Relaxed point defects in C2BN (Cm)

Each is one defect in a periodic cell, named by the atoms that it adds and removes. Nearby atoms may have rearranged, and its site needn't be the most stable one. Unless it was free, the lattice is the bulk crystal's, which may come from another functional.

One N vacancy (B24C48N23, charge -1), loosely relaxed in r2SCAN+rVV10:
95
Lattice="4.9893 0 8.4251 6.691 7.4657 0.0047 -6.691 7.4657 -0.0047" pbc="T T T"
B -0.027 2.491 0.024
B -0.014 4.98 0.027
B 3.335 6.217 0.039
B 3.329 8.703 0.042
B -0.028 9.958 0.024
B -0.038 12.447 0.022
B -3.366 6.233 0.081
B -3.363 8.691 0.078
N -0.315 2.468 1.437
C 3.104 3.726 1.367
N -0.286 5.004 1.443
C -0.254 7.469 1.361
C 6.395 7.47 1.357
N -0.304 9.935 1.439
C 3.097 11.196 1.37
N -0.326 12.472 1.435
N -3.645 6.229 1.515
N 3.052 6.188 1.457
N -3.642 8.707 1.514
N 3.048 8.728 1.459
C 2.956 2.492 2.102
C 2.944 4.935 2.1
C -0.398 6.246 2.092
C 6.238 6.249 2.085
C -0.407 8.691 2.089
C 6.245 8.689 2.085
C 2.938 9.982 2.103
C 2.952 12.433 2.089
B -0.452 3.735 2.159
B 2.897 7.457 2.179
B -0.466 11.203 2.156
B -3.846 7.462 2.381
C 2.685 2.418 3.477
C 2.665 4.893 3.483
C -0.659 6.256 3.47
C 5.96 6.258 3.46
C -0.669 8.683 3.467
C 5.967 8.682 3.461
C 2.66 10.03 3.481
C 2.681 12.507 3.465
N -0.739 3.737 3.553
N 2.609 7.46 3.577
N -0.747 11.203 3.552
C 5.832 7.469 4.149
B 2.529 13.913 4.131
B 2.529 1.022 4.153
C 2.534 3.657 4.172
B -0.862 4.981 4.236
B 5.803 4.981 4.235
B 2.481 6.191 4.246
C -0.805 7.469 4.155
B 2.478 8.728 4.246
B -0.869 9.957 4.234
B 5.805 9.956 4.236
C 2.531 11.268 4.166
C 2.241 3.702 5.584
N 8.906 6.255 5.617
C -1.104 7.469 5.57
C 5.559 7.47 5.569
N 8.903 8.676 5.626
C 2.242 11.224 5.578
N 5.54 2.469 5.654
N 5.53 5.005 5.653
N 2.196 6.187 5.665
N 2.196 8.737 5.664
N 5.524 9.934 5.652
N 5.539 12.471 5.654
C 2.092 2.464 6.28
C 2.081 4.941 6.319
C -1.268 6.248 6.297
C 5.414 6.248 6.3
C -1.267 8.69 6.295
C 5.408 8.69 6.298
C 2.085 9.984 6.316
C 2.096 12.464 6.27
B 5.385 3.736 6.372
B 2.041 7.462 6.391
B 8.74 7.462 6.391
B 5.377 11.202 6.371
C 5.141 1.217 7.677
C 1.806 4.948 7.705
C 8.51 4.966 7.67
C 5.147 6.257 7.679
C 5.14 8.683 7.677
C 1.812 9.982 7.703
C 8.503 9.964 7.677
C 5.137 13.723 7.677
N 5.101 3.737 7.768
N 1.756 7.462 7.791
N 8.447 7.462 7.787
N 5.09 11.203 7.766
C 1.677 3.717 8.37
C -1.693 7.469 8.36
C 5.011 7.469 8.368
C 1.685 11.208 8.368

One interstitial B atom (B25C48N24, charge +1), loosely relaxed in r2SCAN+rVV10:
97
Lattice="4.9893 0 8.4251 6.691 7.4657 0.0047 -6.691 7.4657 -0.0047" pbc="T T T"
B 3.511 6.2 0.048
C 6.652 7.474 0.006
B -0.072 2.501 0.084
B 0.101 4.971 0.144
C 0.151 7.503 0.076
B -0.065 9.953 0.089
B -0.062 12.445 0.089
C 3.072 3.737 1.286
C 3.081 11.187 1.276
N -3.626 6.192 1.357
N 3.276 6.192 1.449
C -0.243 7.482 1.448
C 6.398 7.475 1.425
N -3.65 8.736 1.358
N 3.066 8.719 1.366
N -0.352 2.475 1.498
N -0.3 5.007 1.521
N -0.347 9.934 1.503
N -0.323 12.474 1.507
C 2.925 2.503 2.012
C 2.95 9.968 2.011
C 2.952 12.413 2
C 3.033 4.948 2.055
B -3.78 7.46 2.073
B 3.026 7.466 2.134
C 6.239 8.696 2.147
B -0.493 3.738 2.226
C 6.282 6.248 2.167
C -0.401 6.252 2.173
C -0.451 8.702 2.161
B -0.493 11.204 2.219
C 2.659 2.516 3.389
C 2.746 4.939 3.423
C 2.696 9.982 3.391
C 2.705 12.404 3.379
C -0.7 6.261 3.538
C 6.067 6.257 3.548
N -4.046 7.462 3.468
N 2.717 7.467 3.517
C -0.738 8.688 3.533
C 5.984 8.692 3.528
N -0.782 3.742 3.617
N -0.79 11.2 3.607
C 2.543 3.723 4.09
C 2.566 11.196 4.068
B 2.548 13.68 4.139
B 2.488 1.235 4.152
B 2.585 6.218 4.197
C -0.852 7.475 4.223
C 5.92 7.479 4.231
B 2.533 8.714 4.176
B -0.899 4.981 4.303
B 5.858 4.972 4.314
B -0.928 9.961 4.297
B 5.787 9.961 4.303
C 2.239 3.721 5.503
C 2.261 11.206 5.484
N 2.19 1.253 5.569
N 2.26 6.196 5.598
C -1.156 7.47 5.632
C 5.708 7.498 5.648
N 2.221 8.75 5.592
N 2.276 13.652 5.558
N 5.485 2.467 5.717
N 5.639 4.974 5.724
N 5.512 9.934 5.717
N 5.495 12.471 5.72
C 2.047 2.499 6.217
C 2.107 4.948 6.232
B 8.725 7.453 6.25
C 2.072 9.983 6.22
C 2.1 12.424 6.179
B 2.085 7.465 6.312
B 5.399 3.741 6.437
C -1.315 6.246 6.361
C 5.91 6.229 6.404
C -1.329 8.692 6.354
C 5.479 8.678 6.36
B 5.341 11.198 6.436
B 7.074 6.192 7.437
C 1.822 4.933 7.604
C 8.343 4.984 7.562
C 1.767 10.003 7.6
C 8.427 9.964 7.591
C 5.071 1.223 7.733
N 8.259 7.402 7.65
N 1.793 7.468 7.7
C 5.089 13.724 7.739
N 5.118 3.749 7.845
C 5.186 8.677 7.768
N 5.033 11.202 7.828
C 5.571 6.255 7.912
C 1.648 3.716 8.282
C 1.57 11.201 8.285
B 1.654 6.215 8.373
B 1.631 8.713 8.375
B 8.195 8.701 8.366

One interstitial B atom (B25C48N24, charge +3), loosely relaxed in r2SCAN+rVV10:
97
Lattice="4.9893 0 8.4251 6.691 7.4657 0.0047 -6.691 7.4657 -0.0047" pbc="T T T"
B -0.074 2.469 0.019
B -3.338 6.238 0.009
C 0.132 7.475 0.001
B -3.385 8.733 0.008
B -0.058 9.946 0.029
B -0.054 12.426 0.022
B 0.076 4.933 0.069
B 3.602 6.222 0.117
C 3.055 3.751 1.344
C 3.067 11.21 1.331
N -0.335 2.447 1.437
N -3.621 6.214 1.418
C 6.405 7.448 1.361
C -0.191 7.455 1.384
N 3.009 8.746 1.414
N -3.658 8.758 1.418
N -0.315 9.914 1.443
N -0.314 12.451 1.44
N -0.259 4.982 1.457
N 3.236 6.213 1.482
C 2.918 2.519 2.072
C 3.013 4.961 2.106
C -0.36 6.22 2.11
C 6.29 6.221 2.092
B -3.78 7.48 2.133
C -0.405 8.683 2.098
C 6.258 8.675 2.087
C 2.918 9.998 2.068
C 2.95 12.437 2.058
B -0.463 3.707 2.167
B 2.969 7.501 2.183
B -0.46 11.183 2.161
C 2.66 10.008 3.447
C 2.694 12.431 3.437
C 2.655 2.539 3.451
C 2.733 4.965 3.472
C -0.667 6.234 3.472
C 6.054 6.234 3.478
N -4.057 7.484 3.527
C -0.699 8.663 3.468
C 6.012 8.664 3.468
N -0.746 3.711 3.56
N 2.673 7.492 3.565
N -0.741 11.179 3.553
C 2.537 3.747 4.144
C 2.535 11.226 4.123
B 2.478 1.255 4.21
B -0.872 4.955 4.24
B 5.87 4.953 4.235
B 2.553 6.243 4.25
C -0.822 7.448 4.156
C 5.917 7.449 4.156
B 2.481 8.74 4.225
B -0.889 9.937 4.234
B 5.823 9.934 4.239
B 2.516 13.706 4.191
C 2.2 11.233 5.534
C 2.231 3.741 5.558
N 8.883 6.215 5.611
C -1.139 7.446 5.565
C 5.689 7.445 5.576
N 8.855 8.744 5.632
N 2.172 8.779 5.645
N 5.514 2.448 5.654
N 5.622 4.978 5.664
N 2.241 6.22 5.653
N 5.541 9.899 5.67
N 5.512 12.445 5.656
C 2.029 12.451 6.223
C 2.028 2.526 6.275
C 2.098 4.97 6.287
C -1.308 6.22 6.289
C 5.603 6.213 6.295
B 8.679 7.483 6.291
C -1.313 8.67 6.288
C 5.476 8.682 6.316
C 2.016 10.006 6.272
B 5.396 3.702 6.379
B 2.047 7.489 6.365
B 5.357 11.185 6.379
C 8.283 5.018 7.626
B 7.078 6.213 7.616
C 8.396 9.986 7.646
C 5.074 1.197 7.664
C 1.821 4.957 7.66
N 8.167 7.405 7.705
C 5.164 8.662 7.694
C 1.721 10.026 7.656
C 5.084 13.701 7.669
N 5.098 3.719 7.772
C 5.502 6.232 7.776
N 1.776 7.491 7.755
N 5.043 11.181 7.764
C 1.635 3.741 8.338
C 8.219 3.753 8.349
B 8.134 8.731 8.417
C 4.948 14.916 8.357

One interstitial B atom (B25C48N24, charge -1), loosely relaxed in r2SCAN+rVV10:
97
Lattice="4.9893 0 8.4251 6.691 7.4657 0.0047 -6.691 7.4657 -0.0047" pbc="T T T"
C -0.018 7.383 0.103
C 6.676 7.378 0.111
B -0.108 2.403 0.177
B -0.083 4.917 0.175
B -0.07 9.865 0.168
B -0.05 12.361 0.185
C 3.101 3.812 1.208
C 3.124 11.284 1.201
N -3.556 6.289 1.283
N 3.098 6.288 1.292
N -3.555 8.826 1.286
N 3.102 8.817 1.283
C -0.331 7.39 1.516
C 6.393 7.383 1.525
N -0.377 2.386 1.59
N -0.385 4.93 1.589
N -0.349 9.851 1.593
N -0.325 12.386 1.603
C 2.998 2.592 1.945
C 2.959 5.042 1.935
C 2.976 10.06 1.925
C 2.986 12.509 1.935
B -3.676 7.556 2.004
B 2.956 7.553 2.008
C -0.474 6.167 2.243
C -0.465 8.609 2.242
C 6.217 8.611 2.244
B -0.529 3.661 2.306
C 6.258 6.161 2.262
B -0.488 11.109 2.303
C 2.741 2.61 3.324
C 2.704 5.035 3.312
C 2.691 10.068 3.298
C 2.702 12.503 3.303
N -3.906 7.568 3.403
N 2.666 7.552 3.4
C -0.721 6.175 3.626
C 6.009 6.171 3.644
C -0.72 8.595 3.625
C 5.933 8.61 3.613
N -0.8 3.664 3.699
N -0.787 11.106 3.698
C 2.584 3.821 4.009
C 2.529 11.28 3.983
B 2.617 1.336 4.098
B 2.541 6.311 4.084
B 2.52 8.797 4.078
B 2.631 13.794 4.091
C -0.847 7.382 4.317
C 5.838 7.402 4.326
B -0.911 4.901 4.392
B 5.828 4.877 4.378
B -0.921 9.863 4.391
B 5.746 9.882 4.383
C 2.306 3.827 5.423
C 2.167 11.276 5.367
N 2.336 1.37 5.513
N 2.271 6.292 5.502
N 2.232 8.829 5.489
N 2.39 13.802 5.492
C -1.136 7.375 5.733
C 5.565 7.433 5.715
N 5.451 2.353 5.806
N 5.599 4.825 5.83
N 5.456 9.866 5.792
N 5.501 12.387 5.812
C 1.761 12.573 5.972
C 2.141 5.048 6.149
C 2.056 10.087 6.107
C 2.165 2.602 6.153
B 2.118 7.562 6.218
B 8.872 7.559 6.221
B 7.003 5.315 6.413
C 5.367 8.618 6.442
B 5.28 3.59 6.543
C -1.29 6.156 6.459
C 5.764 6.215 6.536
C -1.327 8.582 6.457
B 5.32 11.121 6.524
C 1.859 5.034 7.521
C 8.145 5.028 7.499
C 1.791 10.08 7.516
C 8.555 10.071 7.529
N 8.496 7.545 7.609
N 1.841 7.556 7.615
C 5.081 1.122 7.836
C 5.11 8.614 7.837
C 5.125 13.635 7.84
N 4.991 3.642 7.924
C 5.155 6.185 7.878
N 5.042 11.125 7.919
C 1.712 3.817 8.209
C 1.582 11.257 8.206
B 1.709 6.311 8.293
B 8.261 6.311 8.288
B 1.701 8.805 8.292
B 8.374 8.788 8.293

One interstitial B atom (B25C48N24, charge -3), loosely relaxed in r2SCAN+rVV10:
97
Lattice="4.9893 0 8.4251 6.691 7.4657 0.0047 -6.691 7.4657 -0.0047" pbc="T T T"
B -0.034 2.489 0.043
B -3.378 6.231 0.03
B 3.385 6.229 0.045
C -6.673 7.462 -0.001
B -3.352 8.726 0.028
B 3.387 8.712 0.04
B -0.026 4.976 0.054
B 0.002 9.938 0.055
B 0.001 12.426 0.076
N -0.332 2.49 1.448
C 3.103 3.748 1.374
N -3.653 6.212 1.434
C -0.249 7.46 1.399
C 6.413 7.483 1.382
N -3.603 8.751 1.446
C 3.142 11.201 1.378
N -0.315 5.005 1.468
N 3.06 6.209 1.452
N 3.101 8.735 1.451
N -0.267 9.908 1.473
N -0.257 12.427 1.476
C 2.954 2.522 2.1
C 2.923 4.965 2.094
C -0.418 6.239 2.125
C -0.387 8.67 2.125
C 6.241 8.704 2.106
C 2.995 9.979 2.105
C 2.956 12.423 2.105
B -0.478 3.732 2.178
C 6.369 6.244 2.208
B -3.783 7.481 2.174
B 2.929 7.473 2.171
B -0.417 11.181 2.19
C 5.472 6.204 3.416
C 2.681 2.529 3.476
C 2.611 4.954 3.463
C -0.693 6.244 3.5
N -4.078 7.484 3.544
C -0.658 8.668 3.507
C 5.974 8.687 3.47
C 2.729 9.997 3.481
C 2.626 12.421 3.456
N -0.761 3.73 3.575
N 2.604 7.477 3.56
N -0.721 11.169 3.58
B 7.046 6.289 3.693
B 2.014 13.678 4.142
B 2.503 1.239 4.232
C 2.507 3.741 4.155
B 5.805 4.993 4.245
B 2.457 6.23 4.234
C 5.943 7.411 4.171
C -0.813 7.457 4.198
B 2.512 8.723 4.245
B 5.806 9.929 4.245
C 2.552 11.214 4.155
B -0.889 4.966 4.267
B -0.842 9.947 4.265
C 2.223 3.738 5.575
C 5.593 7.447 5.611
C -1.103 7.459 5.605
C 2.238 11.214 5.575
N 5.542 2.456 5.689
N 5.529 4.989 5.7
N 2.178 6.209 5.652
N 8.885 6.203 5.677
N 2.201 8.748 5.654
N 8.889 8.738 5.66
N 5.54 9.922 5.68
N 5.537 12.453 5.691
C 2.086 2.509 6.303
C 2.067 4.959 6.301
C -1.266 6.229 6.349
C 5.424 6.234 6.341
C -1.267 8.681 6.335
C 5.434 8.659 6.323
C 2.091 10 6.303
C 2.106 12.449 6.308
B 5.388 3.738 6.398
B 2.031 7.479 6.371
B 8.77 7.455 6.379
B 5.39 11.175 6.398
C 5.137 1.215 7.71
C 1.804 4.956 7.681
C 8.551 4.957 7.704
C 5.146 6.251 7.718
C 5.164 8.664 7.711
C 1.824 10 7.686
C 8.527 9.992 7.692
C 5.162 13.704 7.72
N 5.095 3.739 7.794
N 1.748 7.479 7.765
N 8.513 7.47 7.788
N 5.114 11.182 7.799
C 1.699 3.74 8.377
C 5.025 7.461 8.405
C 1.707 11.21 8.381

One interstitial B atom (B25C48N24, charge +2, atomic moments summing to 0.6 μB), loosely relaxed in r2SCAN+rVV10:
97
Lattice="4.9893 0 8.4251 6.691 7.4657 0.0047 -6.691 7.4657 -0.0047" pbc="T T T"
B -0.071 2.488 0.076
B 0.09 4.954 0.131
B 3.531 6.208 0.054
C 0.141 7.49 0.066
B -0.058 9.955 0.084
B -0.061 12.44 0.082
C 3.067 3.743 1.292
C 3.085 11.195 1.285
N -3.614 6.2 1.368
N 3.263 6.2 1.445
C -0.218 7.472 1.444
C 6.399 7.466 1.421
N -3.644 8.744 1.367
N 3.048 8.727 1.37
N -0.343 2.464 1.492
N -0.279 4.997 1.514
N -0.332 9.928 1.497
N -0.32 12.466 1.5
C 2.931 2.51 2.02
C 2.946 9.978 2.018
C 2.961 12.421 2.009
C 3.029 4.953 2.058
B -3.771 7.467 2.082
B 3.009 7.477 2.138
C 6.247 8.692 2.146
B -0.477 3.726 2.221
C -0.382 6.237 2.166
C 6.284 6.238 2.155
C -0.429 8.697 2.155
B -0.478 11.196 2.217
C 2.67 2.523 3.398
C 2.751 4.947 3.427
C 2.691 9.991 3.398
C 2.708 12.413 3.387
C 6.065 6.248 3.54
C -0.686 6.252 3.531
N -4.042 7.47 3.477
N 2.709 7.476 3.522
C -0.72 8.677 3.526
C 5.999 8.681 3.526
N -0.765 3.731 3.613
N -0.765 11.194 3.606
C 2.553 3.73 4.096
C 2.562 11.206 4.076
B 2.541 13.689 4.144
B 2.497 1.242 4.161
B 2.584 6.225 4.203
C -0.84 7.464 4.216
C 5.926 7.467 4.222
B 2.522 8.723 4.181
B -0.888 4.972 4.297
B 5.869 4.965 4.306
B -0.909 9.953 4.29
B 5.806 9.953 4.295
C 2.25 3.728 5.51
C 2.243 11.215 5.49
N 2.192 1.262 5.579
N 2.268 6.203 5.606
C -1.151 7.462 5.626
C 5.709 7.483 5.639
N 2.213 8.759 5.599
N 2.244 13.663 5.562
N 5.499 2.46 5.71
N 5.642 4.976 5.722
N 5.528 9.922 5.717
N 5.5 12.461 5.714
C 2.053 2.509 6.226
C 2.119 4.955 6.241
C 2.056 9.989 6.225
C 2.072 12.433 6.18
C -1.315 6.236 6.349
B 2.082 7.471 6.32
B 8.712 7.465 6.251
C -1.323 8.686 6.347
B 5.403 3.725 6.432
C 5.793 6.229 6.393
C 5.481 8.69 6.368
B 5.347 11.195 6.432
B 7.061 6.203 7.462
C 1.835 4.941 7.612
C 8.306 4.996 7.566
C 1.754 10.011 7.607
C 8.426 9.972 7.598
C 5.072 1.211 7.725
N 8.215 7.404 7.653
N 1.797 7.475 7.709
C 5.084 13.716 7.729
N 5.116 3.735 7.834
C 5.181 8.674 7.759
N 5.038 11.197 7.821
C 5.514 6.247 7.87
C 1.654 3.725 8.291
C 8.24 3.741 8.295
B 1.665 6.222 8.384
C 11.638 7.464 8.423
B 1.629 8.72 8.383
B 8.174 8.713 8.371

One interstitial B atom (B25C48N24, charge -2, atomic moments summing to 0.6 μB), loosely relaxed in r2SCAN+rVV10:
97
Lattice="4.9893 0 8.4251 6.691 7.4657 0.0047 -6.691 7.4657 -0.0047" pbc="T T T"
B -0.027 2.503 0.044
B -3.366 6.217 0.034
B 3.37 6.216 0.046
B -3.325 8.711 0.034
B 3.377 8.7 0.044
B -0.019 4.986 0.055
B 0.003 9.953 0.057
B -0.009 12.442 0.07
C 3.113 3.73 1.377
N -3.648 6.198 1.439
C -0.245 7.473 1.397
C 6.407 7.506 1.373
C 3.138 11.19 1.38
N -0.318 2.495 1.451
N -0.303 5.013 1.47
N 3.049 6.194 1.454
N -3.576 8.737 1.452
N 3.087 8.724 1.455
N -0.276 9.925 1.472
N -0.27 12.443 1.469
C 2.979 2.507 2.108
C 2.923 4.949 2.095
C -0.411 6.251 2.121
C -0.392 8.687 2.125
C 6.247 8.707 2.089
C 2.984 9.968 2.105
C 2.951 12.412 2.107
B -0.46 3.743 2.183
C 6.376 6.261 2.193
B -3.76 7.468 2.182
B 2.909 7.458 2.17
B -0.435 11.197 2.186
C 5.495 6.225 3.416
C 2.712 2.517 3.486
C 2.617 4.94 3.465
C -0.69 6.256 3.496
C -0.664 8.679 3.503
C 5.989 8.689 3.477
C 2.718 9.983 3.482
C 2.614 12.407 3.458
N -0.733 3.737 3.583
B 7.068 6.27 3.643
N -4.058 7.472 3.552
N 2.592 7.463 3.56
N -0.744 11.189 3.578
B 2.02 13.677 4.147
B 2.53 1.227 4.241
C 2.524 3.729 4.162
B 5.761 5 4.249
B 2.449 6.216 4.237
C -0.815 7.467 4.19
C 5.833 7.45 4.167
B 2.502 8.708 4.246
C 2.538 11.2 4.155
B -0.877 4.978 4.266
B 5.833 9.945 4.26
B -0.854 9.962 4.262
C 2.235 3.725 5.58
C -1.107 7.469 5.601
C 5.559 7.464 5.606
C 2.228 11.2 5.576
N 5.539 2.468 5.685
N 5.51 5.002 5.695
N 2.179 6.195 5.655
N 8.877 6.191 5.68
N 2.204 8.735 5.658
N 8.896 8.725 5.664
N 5.549 9.932 5.683
N 5.541 12.466 5.687
C 2.095 2.496 6.307
C 2.074 4.946 6.305
C -1.27 6.242 6.341
C 5.404 6.245 6.333
C -1.267 8.692 6.324
C 5.432 8.681 6.33
C 2.094 9.986 6.306
C 2.094 12.436 6.309
B 5.385 3.746 6.398
B 8.766 7.442 6.385
B 2.041 7.466 6.376
B 5.391 11.195 6.402
C 5.136 1.229 7.703
C 1.809 4.941 7.685
C 8.541 4.945 7.704
C 5.148 6.262 7.713
C 5.171 8.678 7.714
C 1.839 9.986 7.692
C 8.527 9.978 7.695
C 5.151 13.721 7.713
N 5.104 3.749 7.793
N 1.767 7.464 7.772
N 8.503 7.458 7.792
N 5.111 11.196 7.798
C 1.7 3.726 8.38
C -1.692 7.48 8.401
C 5.028 7.47 8.404
C 1.711 11.197 8.383

One interstitial C atom (B24C49N24, charge +2), loosely relaxed in r2SCAN+rVV10:
97
Lattice="4.9893 0 8.4251 6.691 7.4657 0.0047 -6.691 7.4657 -0.0047" pbc="T T T"
C -0.014 7.389 0.099
C 6.707 7.4 0.137
B -0.067 2.421 0.199
B -0.1 4.905 0.17
B -0.032 9.868 0.205
B 0.002 12.362 0.227
C 3.064 11.275 1.141
C 3.106 3.812 1.206
N -3.559 6.265 1.262
N 3.072 6.282 1.294
N -3.624 8.809 1.281
N 3.036 8.833 1.288
C -0.348 7.379 1.505
C 6.416 7.396 1.546
N -0.368 2.401 1.614
N -0.465 4.936 1.581
N -0.342 9.833 1.627
N -0.299 12.387 1.635
C 3.045 12.483 1.839
C 2.935 2.589 1.927
C 2.949 5.036 1.932
C 2.933 10.058 1.913
B -3.726 7.544 2.014
B 2.907 7.545 2.01
C -0.608 6.163 2.171
B -0.555 3.656 2.328
C 6.273 6.168 2.278
C -0.486 8.609 2.252
C 6.249 8.62 2.269
B -0.467 11.122 2.352
C 2.628 2.601 3.296
C 2.662 5.03 3.304
C 2.653 10.092 3.305
C 3.149 12.436 3.268
N -3.975 7.551 3.42
N 2.62 7.56 3.398
C -1.165 6.218 3.527
C 6.008 8.608 3.65
N -0.782 3.667 3.738
C 5.999 6.18 3.651
C -0.713 8.598 3.655
N -0.73 11.121 3.744
C -2.467 5.685 3.875
C 2.507 3.813 3.983
C 2.678 11.28 4.033
B 2.474 1.33 4.076
B 2.502 6.308 4.075
B 2.483 8.804 4.078
C -0.944 7.419 4.344
C 5.873 7.393 4.338
B 2.894 13.859 4.269
B 5.82 4.904 4.423
B -0.858 9.883 4.431
B 5.852 9.877 4.432
B -1.065 4.856 4.468
C 2.223 3.815 5.395
C 2.381 11.295 5.435
N 2.189 1.346 5.49
N 2.212 6.284 5.483
N 2.246 8.832 5.496
N 2.248 13.745 5.55
C 5.582 7.393 5.749
N 5.524 2.392 5.84
N 5.523 4.93 5.833
C -1.15 7.394 5.755
N 5.585 9.859 5.848
N 5.636 12.394 5.898
C 2.063 2.587 6.117
C 2.085 5.038 6.117
C 2.157 10.063 6.149
B 2.075 7.551 6.207
B 8.714 7.553 6.232
C 2.183 12.514 6.177
C -1.248 6.168 6.508
C 5.406 6.167 6.47
C -1.283 8.625 6.481
C 5.436 8.613 6.478
B 5.361 3.664 6.551
B 5.472 11.11 6.598
C 1.8 5.025 7.49
C 8.559 5.031 7.547
C 1.849 10.069 7.524
C 8.455 10.062 7.488
N 1.779 7.55 7.595
N 8.418 7.554 7.622
C 5.102 6.18 7.842
C 5.132 1.145 7.863
N 5.05 3.662 7.938
C 5.14 8.604 7.851
C 5.176 13.649 7.88
N 5.136 11.117 7.976
C 1.631 3.807 8.152
C 1.718 11.277 8.217
B 1.65 6.303 8.256
B 8.338 6.307 8.307
B 1.649 8.789 8.288
B 8.283 8.8 8.28

One interstitial C atom (B24C49N24, charge +4), loosely relaxed in r2SCAN+rVV10:
97
Lattice="4.9893 0 8.4251 6.691 7.4657 0.0047 -6.691 7.4657 -0.0047" pbc="T T T"
C -0.037 14.759 0.036
B -0.118 2.318 0.113
C 0.128 7.321 0.111
B -0.022 9.787 0.135
B -0.037 12.271 0.13
B -0.017 4.762 0.172
C 2.99 3.906 1.239
N -3.55 6.375 1.344
N -3.637 8.918 1.333
C 3.185 11.376 1.259
N 3.085 6.374 1.35
N 3.154 8.913 1.355
N -0.384 2.297 1.536
C -0.238 7.302 1.47
C 6.377 7.295 1.454
N -0.326 9.758 1.541
N -0.333 12.297 1.539
N -0.34 4.827 1.56
C 2.908 2.679 1.973
C 2.907 5.135 1.979
C 3.02 10.15 1.988
C 3.024 12.599 1.979
B -3.745 7.639 2.057
B 2.989 7.65 2.085
C -0.412 6.062 2.203
C 6.248 6.06 2.186
C -0.438 8.536 2.193
C 6.215 8.535 2.188
B -0.512 3.556 2.272
B -0.494 11.028 2.253
C 2.664 2.698 3.361
C 2.694 5.128 3.362
N -4.043 7.642 3.446
C 2.726 10.163 3.363
C 2.733 12.587 3.355
N 2.7 7.648 3.474
C -0.691 6.081 3.57
C 6.009 6.078 3.568
C -0.73 8.512 3.563
C 5.972 8.522 3.564
N -0.811 11.023 3.634
N -0.757 3.563 3.668
C 2.551 3.907 4.045
C 2.592 11.375 4.039
B 2.51 1.416 4.131
B 2.562 6.401 4.148
B 2.541 8.894 4.138
B 2.531 13.863 4.114
B -0.872 4.806 4.348
B 5.799 4.789 4.325
C -0.843 7.297 4.251
C 5.889 7.307 4.259
B -0.939 9.784 4.326
B 5.81 9.79 4.345
C 2.249 11.385 5.441
N 2.254 1.449 5.55
C 2.307 3.909 5.472
N 8.887 6.37 5.532
N 2.307 6.378 5.569
N 2.229 8.934 5.563
N 5.55 4.801 5.737
C -1.15 7.296 5.665
C 5.691 7.312 5.662
N -1.233 9.755 5.739
N 5.559 9.757 5.779
N 5.539 12.299 5.768
C 2.019 12.601 6.106
C 2.163 2.689 6.198
C 2.187 5.135 6.206
C 2.061 10.154 6.179
B 2.112 7.642 6.287
B 8.792 7.654 6.258
C 5.752 6.042 6.402
C -1.29 6.068 6.394
C -1.342 8.519 6.386
C 5.499 8.536 6.416
B 5.332 3.55 6.464
B 5.396 11.037 6.491
C 8.094 5.106 7.45
C 6.85 5.853 7.437
C 1.932 5.127 7.587
C 1.763 10.175 7.57
C 8.602 10.166 7.588
N 1.831 7.649 7.675
N 8.555 7.656 7.677
C 5.055 1.043 7.766
C 5.203 8.502 7.799
C 5.111 13.545 7.779
N 5.04 3.561 7.866
C 5.471 6.046 7.91
N 5.094 11.026 7.878
C 1.779 3.912 8.27
C 8.192 3.883 8.259
B 1.73 6.402 8.357
B 8.251 6.458 8.357
B 1.648 8.887 8.351
B 8.45 8.903 8.371

One interstitial C atom (B24C49N24, charge -2), relaxed in r2SCAN+rVV10:
97
Lattice="4.9893 0 8.4251 6.691 7.4657 0.0047 -6.691 7.4657 -0.0047" pbc="T T T"
B 3.404 6.239 0.023
B -3.355 8.733 -0.003
B 3.399 8.722 0.02
B -0.072 12.422 0.036
B -0.031 2.471 0.073
B -0.108 4.962 0.074
B -0.059 9.937 0.065
C 3.119 11.209 1.348
C 3.123 3.753 1.351
N -3.692 6.217 1.399
N 3.081 6.217 1.432
C 6.391 7.448 1.369
C -0.309 7.456 1.413
N 3.11 8.745 1.432
N -3.606 8.758 1.415
N -0.419 12.447 1.432
N -0.299 2.452 1.492
N -0.344 4.988 1.493
N -0.325 9.921 1.486
C 6.116 6.232 2.042
C 2.976 2.528 2.078
C 2.957 4.972 2.076
C -0.453 6.233 2.136
B -3.804 7.489 2.14
C -0.426 8.677 2.139
C 2.993 9.99 2.082
C 2.911 12.433 2.068
B -0.456 3.712 2.21
B 2.945 7.481 2.151
C 6.313 8.669 2.162
B -0.451 11.189 2.221
C 2.66 4.962 3.448
C 5.709 6.209 3.392
C 2.579 12.43 3.421
C 2.718 2.539 3.458
C -0.714 6.239 3.513
N -4.102 7.495 3.507
N 2.644 7.483 3.544
C 6.168 8.647 3.536
C -0.67 8.674 3.52
C 2.743 10.008 3.461
N -0.719 3.707 3.606
N -0.568 11.195 3.63
C 2.549 3.749 4.14
C 2.548 11.228 4.13
B 2.001 13.709 4.12
B 2.523 1.248 4.208
B 2.485 6.236 4.22
C 7.088 6.225 4.181
C -0.825 7.457 4.2
B 2.535 8.732 4.227
B -0.884 4.955 4.278
B 6.013 5.039 4.343
C 6.075 7.362 4.263
B 5.9 9.909 4.29
B -0.788 9.964 4.291
N 2.242 1.278 5.636
C 2.246 3.744 5.555
N 2.178 6.215 5.629
C 5.496 7.432 5.642
C -1.098 7.457 5.614
N 2.205 8.757 5.631
C 2.257 11.225 5.554
N 5.557 2.461 5.706
N 5.406 4.984 5.721
N 5.552 9.906 5.699
N 5.541 12.448 5.696
N 2.293 13.68 5.66
C 2.114 2.515 6.281
C 2.068 4.966 6.275
C -1.27 6.23 6.332
B 2.027 7.487 6.346
C 5.374 8.648 6.342
C -1.251 8.684 6.34
C 2.101 10.008 6.279
C 2.15 12.461 6.289
B 5.326 3.734 6.418
C 5.289 6.216 6.359
B 8.829 7.463 6.367
B 5.385 11.166 6.404
C 5.162 1.204 7.719
C 1.786 4.96 7.652
C 8.572 4.967 7.68
C 5.012 6.24 7.733
N 1.727 7.485 7.735
C 5.082 8.661 7.724
C 1.829 10.01 7.661
C 8.539 9.998 7.668
C 5.126 13.701 7.705
N 5.04 3.719 7.821
N 8.545 7.48 7.771
N 5.082 11.176 7.798
C 1.687 3.745 8.349
B 1.585 6.237 8.421
C -1.686 7.452 8.395
C 4.927 7.455 8.415
C 1.714 11.22 8.356
